Relaxed structures from a DFT study of interstitial O near the interface of amorphous Al2O3 on amorphous InGaZnO4

They can include metastable forms and reference structures, such as a clean host or a free molecule. Learned potentials proposed many of the starting structures, and made any amorphous part.

A periodic cell (Al52Ga20In20O159Zn20, charge -2), relaxed in r2SCAN:
271
Lattice="11 0 0 0 11 0 0 0 25.6374" pbc="T T T"
O 7.576 9.448 0.247
O 0.27 9.882 0.279
Ga 8.277 3.743 0.398
In 2.561 3.933 0.526
Zn 6.879 0.197 0.658
Zn 3.506 0.504 0.68
O 5.732 7.197 0.737
Ga 5.698 5.304 1.107
In 10.947 6.109 1.127
In 3.586 7.501 1.106
O 1.387 7.678 1.134
In 9.406 9.059 1.097
O 5.85 3.182 1.218
O 8.981 5.312 1.165
O 3.842 5.377 1.343
O 3.068 2.166 1.647
O 3.349 9.769 1.604
O 9.066 2.638 1.673
Zn 10.976 2.852 1.678
O 0.394 0.929 1.777
Zn 1.475 9.594 1.855
O 0.934 4.453 2.171
O 5.811 0.238 2.342
Ga 5.845 2.052 2.602
O 9.688 7.508 2.564
O 8.847 10.507 2.594
O 6.426 5.525 2.897
Zn 8.49 5.785 3.017
O 4.354 7.687 3.113
Ga 10.417 0.26 3.172
Ga 2.885 1.993 3.447
O 0.462 9.685 3.53
In 4.356 9.864 3.475
Zn 8.88 2.811 3.586
O 1.144 6.701 3.715
O 7.187 2.004 3.87
O 4.636 2.645 3.904
Zn 5.05 4.648 4.014
Ga 1.383 4.854 3.957
Ga 10.8 7.931 3.982
O 2.967 0.326 4.155
O 1.655 2.981 4.34
O 9.377 4.502 4.3
Zn 2.957 7.092 4.326
In 6.099 7.302 4.312
In 7.498 10.882 4.284
O 6.112 9.366 4.467
O 10.126 1.42 4.565
O 3.253 5.149 4.558
Zn 1.678 10.14 5.037
O 7.985 6.875 5.053
O 3.053 8.815 5.158
Ga 5.748 2.369 5.535
Zn 0.113 2.913 5.636
O 6.229 4.17 5.561
O 8.853 10.098 5.703
O 10.715 8.076 5.774
O 0.87 4.878 5.873
O 6.63 0.862 6.026
In 8.322 4.959 6.015
O 5.099 6.789 6.127
In 2.804 4.009 6.354
O 4.144 2.293 6.565
In 8.76 8.222 6.703
O 0.942 10.707 6.735
In 9.885 0.523 6.794
Zn 0.351 6.501 6.75
O 9.699 2.652 7.049
In 3.979 8.289 6.969
Zn 2.761 0.89 7.079
O 1.491 2.506 7.141
O 4.211 10.382 7.343
Zn 5.67 5.383 7.409
O 9.473 6.243 7.408
O 1.837 7.629 7.602
O 7.043 8.78 7.84
In 6.426 10.82 7.782
O 7.442 4.464 7.852
Ga 0.881 9.227 7.875
O 4.002 4.492 7.991
O 8.45 0.413 8.378
Ga 4.397 2.715 8.532
O 10.171 8.917 8.496
O 6.061 1.903 8.641
In 8.077 2.581 8.565
In 0.277 3.09 8.77
O 3.323 1.178 9.074
Zn 8.581 5.543 9.065
O 4.232 8.326 9.086
O 10.951 1.045 9.217
Ga 3.89 10.221 9.243
O 5.928 6.112 9.294
O 1.975 9.752 9.341
O 9.503 3.85 9.647
Zn 2.295 7.599 9.586
In 6.333 8.147 9.712
O 5.676 10.443 9.887
Zn 1.617 0.558 9.995
O 1.724 3.937 9.974
Ga 10.012 7.968 10.117
O 8.35 7.1 10.236
In 9.421 0.216 10.37
O 4.548 3.414 10.374
Ga 4.734 5.279 10.391
O 0.517 6.979 10.383
Zn 6.038 1.389 10.591
O 7.965 1.745 10.638
O 3.223 6.396 10.773
Ga 2.876 3.026 11.178
O 9.773 9.395 11.304
O 2.178 1.399 11.593
In 1.262 5.393 11.6
In 9.224 3.018 11.73
O 3.396 9.346 11.809
O 5.917 8.48 11.948
O 5.45 5.937 12.047
Zn 7.557 6.383 12.022
Ga 4.243 7.511 11.991
O 10.182 1.055 12.248
O 0.065 3.703 12.219
O 5.202 1.256 12.293
O 8.137 4.635 12.387
Zn 4.997 10.35 12.355
O 2.865 4.232 12.538
Ga 0.905 1.268 12.913
Ga 9.803 9.032 13.145
O 8.308 7.858 13.218
Ga 2.266 9.088 13.287
Zn 4.381 4.873 13.459
O 3.233 7.347 13.49
O 0.51 8.297 13.461
O 0.617 5.673 13.619
Ga 5.974 2.041 13.737
O 7.859 2.192 13.716
Ga 6.682 8.475 13.8
O 1.506 10.762 13.792
O 5.943 3.849 13.964
Al 0.181 4.018 14.013
O 6.202 10.227 14.041
Al 7.808 4.113 14.05
O 1.008 2.453 14.269
O 9.517 10.081 14.623
O 9.539 3.872 14.696
Al 0.589 7 14.708
In 9.169 1.195 15.04
O 7.484 5.639 14.973
O 3.07 9.246 15.067
O 5.675 7.621 15.156
O 4.126 5.694 15.338
Al 3.634 7.52 15.318
O 5.323 1.474 15.425
Al 1.903 10.483 15.529
O 1.966 6.768 15.748
O 10.152 7.274 15.691
Al 6.099 10.902 15.676
Al 5.856 5.669 15.807
O 3.113 3.374 15.892
O 0.72 4.259 15.965
Al 1.457 2.481 16.052
Al 2.479 5.037 16.088
Al 8.537 6.534 16.136
Al 9.789 9.047 16.142
O 7.724 0.23 16.248
O 2.299 0.959 16.309
O 8.11 8.342 16.284
O 0.497 9.676 16.294
O 10.669 1.878 16.436
Al 9.905 3.638 16.535
Al 4.61 2.719 16.562
O 8.318 2.726 16.664
O 5.763 4.11 16.708
O 5.408 9.701 16.723
Al 6.461 8.252 16.912
O 8.912 5.11 17.159
O 6.675 6.471 17.245
O 3.9 7.665 17.3
Al 7.303 3.921 17.621
Al 7.75 1.194 17.756
O 2.724 10.181 17.835
O 2.466 5.193 17.863
Al 4.17 9.302 17.901
O 1.523 2.582 18.047
Al 0.981 9.608 18.004
O 4.235 1.832 18.087
Al 2.574 1.042 18.232
Al 2.659 6.871 18.317
O 6.744 2.48 18.386
O 10.297 3.541 18.416
O 10.091 9.137 18.373
O 1.294 7.958 18.488
O 6.469 0.157 18.587
Al 10.813 1.798 18.574
O 0.73 0.194 18.735
O 9.23 0.863 18.68
Al 1.129 4.272 18.694
O 6.612 8.415 18.712
O 0.117 5.76 18.945
Al 9.407 5.078 19.1
Al 7.14 6.701 19.056
O 8.903 6.877 19.18
Al 10.63 7.486 19.168
Al 5.564 1.62 19.323
O 7.458 4.798 19.251
Al 9.451 10.356 19.58
O 4.483 9.33 19.695
Al 6.345 9.871 19.801
O 3.381 6.706 19.931
O 2.789 0.886 20.097
O 0.29 1.918 20.38
O 1.816 4.173 20.398
O 5.923 6.372 20.359
O 7.987 10.113 20.495
Al 1.055 0.227 20.61
O 5.978 2.877 20.689
Al 4.778 7.734 20.742
O 5.45 0.462 20.788
Al 6.218 4.647 20.836
O 9.699 4.782 20.86
O 0.007 7.606 20.915
O 2.053 9.667 20.881
Al 3.692 10.578 20.893
O 10.463 10.384 20.994
Al 2.873 5.446 21.07
Al 1.163 2.906 21.489
O 6.143 8.785 21.475
Al 10.895 5.944 21.617
O 4.308 4.642 21.741
Al 1.624 8.155 21.756
Al 6.546 1.686 21.918
O 1.639 6.234 22.077
O 3.565 8.035 22.063
Al 7.566 9.61 22.12
O 8.268 2.317 22.342
O 7.273 4.849 22.344
Al 9.01 4.126 22.38
O 0.976 0.503 22.473
O 2.588 2.53 22.614
O 0.057 3.674 22.634
O 3.826 10.92 22.745
Al 10.613 10.263 22.781
O 6.884 0.076 22.965
Al 4.098 3.393 22.967
O 9.809 5.979 23.042
O 9.044 9.1 22.982
O 5.561 2.402 23.226
Al 2.428 0.86 23.292
O 0.732 8.852 23.275
Al 4.149 7.833 23.672
Al 5.285 10.781 23.741
Al 6.653 5.717 23.756
O 5.097 6.41 23.767
Al 9.299 7.485 23.751
Al 8.73 1.75 23.961
O 10.011 0.527 24.213
O 7.621 7.152 24.23
O 5.34 9.087 24.276
O 9.269 3.544 24.366
Al 0.07 3.851 24.355
O 4.045 3.478 24.752
O 2.819 8.013 24.786
O 2.115 0.48 24.952
Al 1.036 8.387 25.011
Al 5.678 2.599 25.074
O 5.146 0.758 25.239
O 7.47 1.88 25.228
O 6.716 4.605 25.181
O 0.99 5.095 25.172
O 10.266 7.649 25.24
Al 6.556 8.184 25.213
O 0.585 2.535 25.404
Al 0.425 0.705 25.526

A periodic cell (Al52Ga20In20O159Zn20, charge -1, net moment 1 μB), relaxed in r2SCAN:
271
Lattice="11 0 0 0 11 0 0 0 25.6374" pbc="T T T"
O 7.585 9.503 0.245
O 0.28 9.928 0.239
Ga 8.285 3.759 0.347
In 2.573 3.967 0.5
Zn 6.903 0.249 0.677
Zn 3.538 0.542 0.681
O 5.721 7.228 0.685
Ga 5.7 5.336 1.104
O 8.979 5.328 1.117
In 3.588 7.542 1.073
O 1.395 7.721 1.121
In 9.415 9.095 1.084
O 5.873 3.223 1.204
In 10.954 6.143 1.154
O 3.844 5.415 1.312
O 3.086 2.211 1.636
O 9.077 2.663 1.636
Zn 10.983 2.89 1.636
O 3.357 9.807 1.591
O 0.41 0.969 1.741
Zn 1.48 9.644 1.834
O 0.938 4.472 2.169
O 5.819 0.283 2.346
O 9.678 7.533 2.548
Ga 5.844 2.101 2.598
O 8.844 10.559 2.559
O 6.418 5.565 2.885
Zn 8.475 5.804 2.977
Ga 10.419 0.304 3.135
O 4.348 7.715 3.093
Ga 2.886 2.027 3.436
O 0.452 9.72 3.504
In 4.337 9.89 3.473
Zn 8.889 2.845 3.552
O 1.119 6.718 3.694
O 7.191 2.049 3.861
O 4.635 2.678 3.903
Zn 5.037 4.689 4.012
Ga 1.372 4.872 3.96
Ga 10.788 7.964 3.971
O 2.948 0.355 4.139
O 1.661 3.002 4.348
O 9.362 4.541 4.269
Zn 2.935 7.123 4.292
In 6.087 7.34 4.31
In 7.477 10.918 4.25
O 10.127 1.449 4.541
O 6.09 9.406 4.465
O 3.241 5.184 4.557
O 7.973 6.914 5.044
Zn 1.658 10.177 5.03
O 3.03 8.841 5.143
Ga 5.757 2.402 5.533
O 6.217 4.21 5.55
Zn 0.133 2.916 5.653
O 8.828 10.097 5.652
O 10.715 8.106 5.764
O 0.864 4.892 5.872
O 6.668 0.91 6.033
In 8.308 4.995 5.985
O 5.098 6.815 6.124
In 2.807 4.035 6.359
O 4.155 2.316 6.569
In 9.841 0.526 6.728
Zn 0.344 6.521 6.735
In 8.751 8.239 6.689
O 0.913 10.738 6.736
In 3.962 8.309 6.952
Zn 2.763 0.914 7.084
O 9.732 2.632 7.066
O 1.505 2.523 7.16
O 4.214 10.406 7.326
Zn 5.671 5.394 7.396
O 9.464 6.262 7.387
O 1.833 7.645 7.59
O 7.452 4.457 7.824
O 7.046 8.811 7.839
In 6.433 10.848 7.782
Ga 0.873 9.243 7.858
O 4.005 4.509 8.003
O 8.476 0.42 8.383
Ga 4.4 2.725 8.534
O 10.168 8.918 8.478
In 8.093 2.583 8.558
O 6.073 1.918 8.653
In 0.286 3.08 8.796
Zn 8.575 5.546 9.038
O 3.321 1.187 9.086
O 4.234 8.343 9.072
Ga 3.897 10.238 9.22
O 5.934 6.111 9.283
O 1.98 9.755 9.325
O 10.954 1.095 9.405
O 9.496 3.859 9.648
Zn 2.288 7.607 9.573
In 6.33 8.149 9.694
O 5.664 10.472 9.902
Zn 1.643 0.526 10.044
O 1.741 3.921 9.995
Ga 10.016 7.954 10.081
O 8.352 7.098 10.219
In 9.395 0.208 10.417
O 4.552 3.411 10.378
Ga 4.721 5.279 10.367
O 0.516 6.964 10.376
Zn 6.027 1.427 10.605
O 7.974 1.735 10.665
O 3.222 6.407 10.762
Ga 2.887 3.002 11.202
O 9.811 9.384 11.288
O 2.179 1.377 11.645
In 1.269 5.376 11.597
In 9.223 3.034 11.724
O 3.381 9.346 11.846
O 5.906 8.482 11.911
O 5.451 5.93 12.028
Zn 7.535 6.35 11.984
Ga 4.237 7.519 11.975
O 0.065 3.678 12.221
O 5.168 1.303 12.305
Zn 4.988 10.378 12.32
O 8.097 4.608 12.4
O 10.113 1.051 12.505
O 2.881 4.233 12.539
Ga 0.925 1.232 12.976
Ga 9.817 8.931 13.1
O 8.29 7.81 13.18
Ga 2.28 9.072 13.336
Zn 4.37 4.935 13.453
O 3.28 7.313 13.506
O 0.535 8.245 13.464
O 0.641 5.628 13.628
O 7.787 2.209 13.733
Ga 6.668 8.462 13.747
Ga 5.919 2.086 13.762
O 1.493 10.726 13.875
Al 0.187 3.985 14.021
O 6.215 10.227 13.984
O 5.903 3.895 14.109
Al 7.816 4.087 14.07
O 1.071 2.464 14.282
O 9.509 9.981 14.56
O 9.542 3.815 14.699
Al 0.611 6.95 14.715
In 9.255 1.12 14.816
O 7.5 5.591 15.013
O 5.68 7.683 15.147
O 3.069 9.205 15.113
Al 3.683 7.485 15.327
O 5.301 1.429 15.433
O 4.168 5.662 15.391
Al 1.894 10.422 15.621
Al 6.149 10.886 15.613
O 1.996 6.734 15.748
O 10.145 7.213 15.658
Al 5.882 5.443 15.834
O 3.097 3.344 15.91
O 0.712 4.232 16.02
Al 9.778 8.978 16.042
O 7.788 0.228 16.142
Al 1.438 2.447 16.073
Al 2.484 5.011 16.106
Al 8.54 6.474 16.187
O 2.296 0.93 16.353
O 10.635 1.837 16.377
O 8.129 8.29 16.354
O 0.443 9.634 16.36
Al 9.874 3.578 16.547
Al 4.548 2.629 16.564
O 8.274 2.705 16.719
O 5.466 9.74 16.757
O 5.736 3.963 16.853
Al 6.428 8.174 16.873
O 8.917 5.057 17.202
O 6.641 6.394 17.233
O 3.946 7.654 17.308
Al 7.868 1.158 17.659
Al 7.276 3.786 17.751
O 2.692 10.101 17.817
O 2.495 5.176 17.879
Al 4.182 9.291 17.898
O 4.216 1.782 18.122
O 1.517 2.54 18.077
Al 0.938 9.527 18.086
Al 2.542 0.955 18.275
Al 2.702 6.853 18.325
O 10.273 3.468 18.44
O 6.52 10.963 18.388
O 1.294 7.862 18.513
Al 10.825 1.768 18.623
O 6.849 2.271 18.569
O 10.156 9.07 18.554
O 9.266 0.792 18.677
Al 1.135 4.253 18.669
O 6.541 8.357 18.696
O 0.755 0.178 18.769
O 0.092 5.683 18.967
Al 7.12 6.652 19.033
Al 9.393 5.014 19.134
O 8.874 6.806 19.182
Al 10.613 7.398 19.235
O 7.4 4.736 19.295
Al 5.433 1.762 19.42
Al 9.467 10.311 19.621
O 4.479 9.346 19.701
Al 6.354 9.817 19.82
O 3.417 6.733 19.957
O 2.853 0.701 20.149
O 0.356 1.932 20.432
O 1.885 4.198 20.36
O 5.925 6.391 20.362
O 8.004 9.982 20.455
O 5.821 0.507 20.629
Al 1.021 0.226 20.65
O 5.787 2.961 20.728
Al 4.81 7.742 20.743
O 1.815 9.534 20.779
Al 6.107 4.701 20.88
O 9.648 4.708 20.913
O 10.912 7.441 20.996
Al 3.462 10.213 20.987
Al 2.886 5.477 21.075
O 10.393 10.487 21.072
Al 1.268 2.956 21.472
O 6.142 8.8 21.486
Al 10.94 5.747 21.744
Al 6.587 1.706 21.85
O 4.306 4.709 21.783
Al 1.452 8.094 21.764
O 3.576 8.326 21.992
O 1.708 6.285 22.113
Al 7.589 9.609 22.117
O 8.238 2.384 22.289
Al 8.829 4.216 22.41
O 7.153 4.899 22.372
O 1.056 0.419 22.498
O 2.665 2.497 22.55
O 0.356 3.949 22.603
O 3.897 10.932 22.676
Al 10.597 10.28 22.828
Al 4.14 3.385 22.936
O 6.96 0.109 22.951
O 9.043 9.104 23.005
O 9.747 5.93 23.098
O 5.573 2.348 23.202
Al 2.502 0.864 23.272
O 0.682 8.831 23.278
Al 4.131 8.002 23.625
O 5.036 6.55 23.654
Al 5.347 10.876 23.719
Al 6.563 5.812 23.768
Al 9.286 7.484 23.761
Al 8.719 1.763 23.897
O 10.021 0.569 24.168
O 9.302 3.557 24.25
O 7.589 7.204 24.221
Al 0.094 3.944 24.317
O 5.355 9.185 24.274
O 4.069 3.507 24.715
O 2.813 8.107 24.757
O 2.164 0.54 24.938
Al 1.026 8.409 25.013
Al 5.695 2.64 25.061
O 6.689 4.651 25.145
O 5.181 0.809 25.244
O 7.497 1.952 25.195
O 0.998 5.159 25.194
O 10.255 7.669 25.249
Al 6.552 8.261 25.208
O 0.591 2.59 25.343
Al 0.459 0.755 25.491

A periodic cell (Al52Ga20In20O159Zn20), relaxed in r2SCAN:
271
Lattice="11 0 0 0 11 0 0 0 25.6374" pbc="T T T"
O 7.599 9.461 0.255
O 0.341 9.912 0.304
Ga 8.328 3.885 0.409
In 2.626 3.922 0.502
Zn 6.915 0.237 0.602
Zn 3.658 0.513 0.724
O 5.745 7.132 0.676
Ga 5.718 5.269 1.14
In 3.608 7.484 1.086
O 1.423 7.703 1.147
In 9.448 9.102 1.122
O 5.922 3.224 1.177
O 8.982 5.431 1.191
In 10.994 6.15 1.212
O 3.864 5.363 1.333
O 3.402 9.732 1.546
O 3.139 2.194 1.63
O 9.101 2.7 1.599
Zn 0.008 2.889 1.664
O 0.457 0.99 1.788
Zn 1.543 9.596 1.884
O 5.671 0.303 2.143
O 0.953 4.459 2.191
Ga 5.842 2.071 2.562
O 9.732 7.56 2.588
O 8.903 10.56 2.579
O 6.436 5.519 2.913
Zn 8.511 5.844 3.075
O 4.388 7.679 3.089
Ga 10.482 0.29 3.175
Ga 2.91 1.999 3.426
In 4.417 9.864 3.413
Zn 8.872 2.81 3.528
O 0.512 9.714 3.54
O 1.161 6.702 3.703
O 7.208 1.936 3.786
O 4.66 2.648 3.893
Zn 5.06 4.659 4.049
Ga 1.397 4.848 3.969
Ga 10.85 7.964 4.005
O 3.005 0.305 4.064
O 9.37 4.477 4.287
Zn 2.982 7.094 4.302
In 6.121 7.318 4.306
O 6.214 9.389 4.32
In 7.613 10.899 4.332
O 1.691 2.962 4.354
O 10.115 1.445 4.542
O 3.257 5.152 4.573
O 8.012 6.854 5.023
Zn 1.763 10.16 5.032
O 3.111 8.808 5.146
Ga 5.709 2.334 5.538
Zn 0.092 2.885 5.62
O 6.231 4.122 5.567
O 8.925 10.097 5.742
O 10.75 8.063 5.796
O 0.847 4.841 5.853
O 6.625 0.846 6.008
In 8.317 4.925 6.004
O 5.135 6.773 6.112
In 2.779 3.964 6.34
O 4.105 2.244 6.556
Zn 0.344 6.454 6.743
In 8.775 8.199 6.696
O 0.988 10.677 6.731
In 9.937 0.492 6.896
In 3.978 8.239 6.974
Zn 2.733 0.851 7.117
O 9.688 2.62 7.071
O 1.461 2.483 7.154
Zn 5.656 5.337 7.39
O 9.466 6.21 7.396
O 4.203 10.336 7.365
O 1.85 7.563 7.588
O 7.434 4.434 7.839
O 7.028 8.75 7.797
Ga 0.892 9.162 7.828
In 6.387 10.787 7.76
O 3.975 4.457 7.982
O 8.4 0.379 8.382
O 10.173 8.877 8.446
In 8.037 2.553 8.547
Ga 4.35 2.68 8.53
O 6.017 1.876 8.607
In 0.235 3.057 8.768
Zn 8.567 5.503 9.046
O 3.294 1.135 9.094
O 4.217 8.263 9.094
O 10.909 0.989 9.186
O 5.909 6.065 9.274
O 1.947 9.694 9.33
Ga 3.861 10.15 9.267
Zn 2.252 7.51 9.573
O 9.47 3.819 9.676
In 6.328 8.102 9.667
O 5.661 10.39 9.885
Zn 1.583 0.504 9.983
O 1.641 3.895 10.029
Ga 9.995 7.905 10.046
O 8.32 7.059 10.205
In 9.35 0.18 10.345
O 4.492 3.387 10.375
Ga 4.693 5.249 10.355
O 0.468 6.883 10.353
Zn 5.987 1.348 10.53
O 7.902 1.732 10.617
O 3.185 6.34 10.777
Ga 2.842 3.006 11.201
O 9.738 9.338 11.213
O 2.097 1.389 11.591
In 1.148 5.299 11.63
In 9.134 2.992 11.725
O 3.403 9.338 11.762
Ga 4.225 7.478 11.944
O 5.909 8.427 11.934
O 5.426 5.879 12.025
Zn 7.517 6.351 11.983
O 10.069 0.965 12.232
O 5.152 1.224 12.227
O 10.996 3.543 12.348
Zn 5.042 10.306 12.287
O 8.145 4.643 12.477
O 2.786 4.189 12.597
Ga 0.796 1.262 12.862
Ga 9.79 8.949 13.019
O 8.29 7.799 13.2
Ga 2.272 9.113 13.239
Zn 4.351 4.878 13.448
O 0.528 8.281 13.361
O 3.252 7.347 13.463
Ga 5.978 2.002 13.626
O 0.327 5.635 13.557
O 7.845 2.186 13.681
Ga 6.668 8.446 13.773
O 1.457 10.759 13.757
O 5.872 3.793 14.039
O 6.269 10.224 14.001
Al 10.942 3.992 14.138
Al 7.699 4.114 14.1
O 0.413 2.187 14.404
O 9.481 10.054 14.459
Al 0.577 6.976 14.592
In 9.358 1.171 14.807
O 9.303 3.795 14.958
O 3.008 9.244 15.048
O 7.4 5.619 15.074
O 5.661 7.692 15.181
O 5.32 1.441 15.296
Al 3.636 7.52 15.275
O 4.149 5.683 15.354
O 10.136 7.307 15.533
Al 1.808 10.454 15.509
O 1.952 6.743 15.627
Al 6.18 10.936 15.616
O 2.993 3.335 15.68
O 0.721 4.268 15.82
Al 9.743 9.034 15.91
Al 2.442 5.02 15.991
Al 5.828 5.613 15.967
Al 1.246 2.52 16.066
Al 8.596 6.517 16.091
O 7.821 0.353 16.187
O 2.045 0.984 16.249
Al 4.497 2.699 16.291
O 8.124 8.324 16.296
O 0.35 9.726 16.323
O 10.364 1.965 16.649
Al 9.515 3.608 16.81
O 5.469 9.806 16.753
O 5.586 4.037 16.88
Al 6.442 8.267 16.883
O 9.067 5.287 17.235
O 3.886 7.707 17.243
O 6.56 6.506 17.357
O 7.904 2.82 17.456
O 4.177 1.777 17.742
O 2.652 10.196 17.68
Al 7.879 1.093 17.785
O 2.446 5.213 17.775
Al 4.116 9.357 17.791
O 1.479 2.634 18.006
Al 0.905 9.64 18.033
Al 2.506 1.044 18.072
Al 6.683 3.789 18.247
Al 2.657 6.889 18.262
O 10.279 3.592 18.544
O 1.331 8 18.487
O 6.424 0.538 18.615
Al 10.804 1.845 18.627
O 10.185 9.175 18.631
Al 1.118 4.333 18.669
O 6.702 8.571 18.676
O 0.82 0.266 18.814
O 9.272 0.819 18.796
O 0.162 5.821 18.978
Al 9.426 5.172 19.129
Al 7.186 6.837 19.078
Al 4.983 1.559 19.314
O 8.929 6.957 19.31
Al 10.685 7.523 19.269
O 7.483 4.894 19.366
O 4.495 9.423 19.602
O 5.727 3.184 19.68
Al 6.34 9.999 19.737
Al 9.441 10.338 19.715
O 3.246 0.972 19.839
O 3.413 6.764 19.879
O 1.893 4.233 20.344
O 5.92 6.491 20.327
O 0.413 1.972 20.441
O 7.931 10.16 20.521
Al 0.934 0.264 20.71
Al 4.772 7.826 20.685
O 5.468 0.521 20.799
Al 6.129 4.756 20.772
O 9.78 4.863 20.893
O 2.04 9.819 20.86
Al 3.697 10.571 20.885
Al 2.947 5.495 21.01
O 0.104 7.604 21.006
O 10.402 10.459 21.142
O 8.012 2.043 21.265
Al 1.267 3.028 21.498
O 6.09 8.855 21.45
O 4.398 4.6 21.605
Al 0.055 5.902 21.717
Al 1.661 8.233 21.782
Al 6.514 1.383 21.927
O 3.572 8.198 22.014
O 1.804 6.29 22.107
Al 7.554 9.557 22.125
O 7.223 4.892 22.282
Al 8.995 4.431 22.398
O 1.007 0.544 22.543
O 2.696 2.519 22.532
O 8.691 2.564 22.453
O 0.348 3.979 22.65
O 3.854 10.944 22.717
Al 4.172 3.421 22.909
Al 10.624 10.297 22.908
O 5.692 2.497 23.01
O 9.042 9.117 23.011
O 6.863 10.99 23.011
O 9.803 6.022 23.066
Al 2.484 0.897 23.323
O 0.773 8.908 23.306
O 5.019 6.357 23.615
Al 4.123 7.812 23.629
Al 6.598 5.745 23.721
Al 9.287 7.52 23.796
Al 5.255 10.7 23.774
Al 8.933 1.865 24.111
O 7.583 7.174 24.185
O 10.086 0.546 24.295
O 5.319 9.032 24.304
O 9.398 3.643 24.41
Al 0.191 3.955 24.373
O 4.138 3.483 24.674
O 2.818 7.975 24.76
O 2.229 0.512 24.985
Al 5.785 2.659 24.994
Al 1.063 8.399 25.039
O 5.191 0.835 25.124
O 6.755 4.597 25.1
O 7.523 1.902 25.151
O 1.065 5.177 25.241
Al 6.579 8.196 25.247
O 10.279 7.69 25.256
O 0.691 2.578 25.365
Al 0.552 0.731 25.58
